Relaxed surfaces of InHf4S8 (F-43m)

Miller indices refer to the conventional cell with roughly a = 10.7 Å. A slab's termination, or an adsorbate's site, needn't be the most stable one. Unless it was free, the lattice is the bulk crystal's, which may come from another functional.

A (100) slab (8 Hf, 2 In and 16 S atoms), relaxed in r2SCAN with the first 12 atoms held:
26
Lattice="7.4582 0 0 0 7.4582 0 0 0 23.1516" pbc="T T F"
S 3.729 1.905 10.229
Hf 1.994 3.729 10.166
Hf 5.464 3.729 10.166
S 3.729 5.553 10.229
S 0 2.035 10.378
S 0 5.423 10.378
S 1.694 3.729 12.774
S 5.764 3.729 12.774
S 1.824 0 12.923
S 5.634 0 12.923
Hf 0 1.735 12.986
Hf 0 5.723 12.986
S 2.107 0 7.286
S 5.351 0 7.286
S 1.979 3.729 7.603
S 5.479 3.729 7.603
Hf 3.729 1.911 7.84
Hf 3.729 5.547 7.84
In 0 0 8.733
In 3.729 3.729 14.419
Hf 1.818 0 15.312
Hf 5.641 0 15.312
S 0 1.75 15.549
S 0 5.708 15.549
S 3.729 1.622 15.866
S 3.729 5.836 15.866

A (311) slab (16 Hf, 4 In and 32 S atoms), relaxed in r2SCAN with the first 18 atoms held:
52
Lattice="7.4582 0 0 -3.7291 12.3681 0 0 0 28.4145" pbc="T T F"
Hf 0 11.088 12.16
S 2.035 0.614 12.819
S 5.423 0.614 12.819
S 0 6.795 12.919
S 3.729 6.849 13.109
Hf -1.735 8.472 13.64
Hf 1.735 8.472 13.64
Hf 3.729 2.327 13.86
In 0 0 14.12
S 1.905 3.923 14.544
S 5.553 3.923 14.544
S 0 10.095 14.474
S 3.729 9.914 14.554
Hf 3.729 5.466 15.34
S -2.035 7.36 15.999
S 2.035 7.36 15.999
S 3.729 1.173 16.099
S 0 1.227 16.289
Hf 0 1.57 8.004
S 1.856 3.059 8.222
S 5.602 3.059 8.222
Hf 0 4.357 9.424
S -1.639 6.327 9.524
S 1.639 6.327 9.524
S 0 -0.001 9.86
S 3.729 0.146 9.913
Hf 1.758 1.74 10.473
Hf 5.7 1.74 10.473
In 3.729 5.735 10.79
Hf 0 7.829 10.787
S -1.792 9.515 11.339
S 1.792 9.515 11.339
S 3.729 3.268 11.396
S 0 3.299 11.598
Hf 3.729 9.028 16.911
Hf 1.937 2.823 16.96
Hf 5.521 2.823 16.96
In 0 6.698 17.378
S -1.962 10.755 17.585
S 1.962 10.755 17.585
S 0 4.272 17.75
S 3.729 4.484 17.658
Hf 0 0.164 18.589
S 1.858 1.642 19.151
S 5.6 1.642 19.151
S 3.729 8.078 19.309
S 0 7.987 19.517
Hf -1.855 9.747 19.739
Hf 1.855 9.747 19.739
S 3.729 11.164 20.752
S 0 10.883 20.97
In 3.729 1.358 21.224

A (210) slab (20 Hf, 5 In and 40 S atoms), relaxed in r2SCAN:
65
Lattice="10.5475 0 0 -5.2738 11.7925 0 0 0 27.8948" pbc="T T F"
S 6.09 6.613 7.664
Hf 3.724 6.849 8.411
S -1.441 8.888 8.565
S 6.372 3.032 8.75
In 0.417 6.964 8.771
S 4.141 9.142 8.986
Hf 6.633 8.657 9.088
S -3.671 11.135 9.46
Hf 6.582 5.197 9.778
S -1.438 5.395 9.874
S 1.266 11.104 9.91
Hf -1.234 10.894 10.117
S 4.016 5.344 10.236
Hf 6.507 1.674 10.79
S 9.075 2.021 10.781
S 3.961 1.475 10.947
S 6.563 7.571 11.2
S 1.392 7.744 11.209
Hf 3.996 7.746 11.208
In 0.024 0.14 11.265
S 6.766 4.01 12.021
Hf -1.192 4.205 12.094
S 1.314 4.208 12.232
S -1.243 9.936 12.297
Hf 1.339 10.088 12.298
S 3.891 10.059 12.302
S 6.55 0.643 13.209
Hf 4.036 0.506 13.337
S 1.42 0.618 13.367
Hf 1.225 6.459 13.423
S -1.271 6.375 13.471
S 3.811 6.643 13.505
In 5.333 4.717 13.947
S 3.811 2.791 14.39
S -1.271 3.059 14.424
Hf 1.225 2.974 14.471
S 1.42 8.816 14.527
Hf 4.036 8.928 14.558
S 6.55 8.791 14.686
Hf -3.935 11.139 15.597
S -1.383 11.168 15.593
S 4.031 11.29 15.598
S 1.314 5.226 15.663
Hf -1.192 5.229 15.8
S 6.766 5.424 15.874
In 0.024 9.294 16.63
S 1.392 1.69 16.685
Hf 3.996 1.688 16.687
S 6.563 1.863 16.695
S 3.961 7.959 16.948
S -1.472 7.413 17.113
Hf 6.507 7.76 17.105
S 4.016 4.09 17.659
Hf 4.04 10.332 17.777
S -1.438 4.039 18.021
S -4.008 10.122 17.985
Hf 6.582 4.237 18.117
S 1.602 10.091 18.434
Hf 6.633 0.777 18.807
S 4.141 0.292 18.909
In 0.417 2.47 19.124
S 6.372 6.402 19.144
S 9.106 0.546 19.33
Hf 3.724 2.585 19.484
S 6.09 2.821 20.231

A (111) slab (8 Hf, 2 In and 16 S atoms), relaxed in r2SCAN with the first 10 atoms held:
26
Lattice="7.4582 0 0 -3.7291 6.459 0 0 0 26.2598" pbc="T T F"
S 2.035 1.175 11.839
S 5.423 1.175 11.839
S 3.729 4.109 11.839
S 0 4.306 11.859
In 0 0 12.67
Hf 3.729 2.153 13.59
S 3.729 0.047 14.97
S 1.905 3.206 14.97
S 5.553 3.206 14.97
S 0 0 15.162
Hf 0 4.306 7.935
S 0 2.082 8.835
S -1.926 5.418 8.835
S 1.926 5.418 8.835
S 3.729 2.153 9.03
Hf -1.744 3.299 10.282
Hf 1.744 3.299 10.282
Hf 0 6.319 10.282
Hf 1.89 1.091 16.564
Hf 5.568 1.091 16.564
Hf 3.729 4.276 16.564
S 0 2.086 17.8
S -1.923 5.416 17.8
S 1.923 5.416 17.8
S 3.729 2.153 17.962
In 0 4.306 19.502
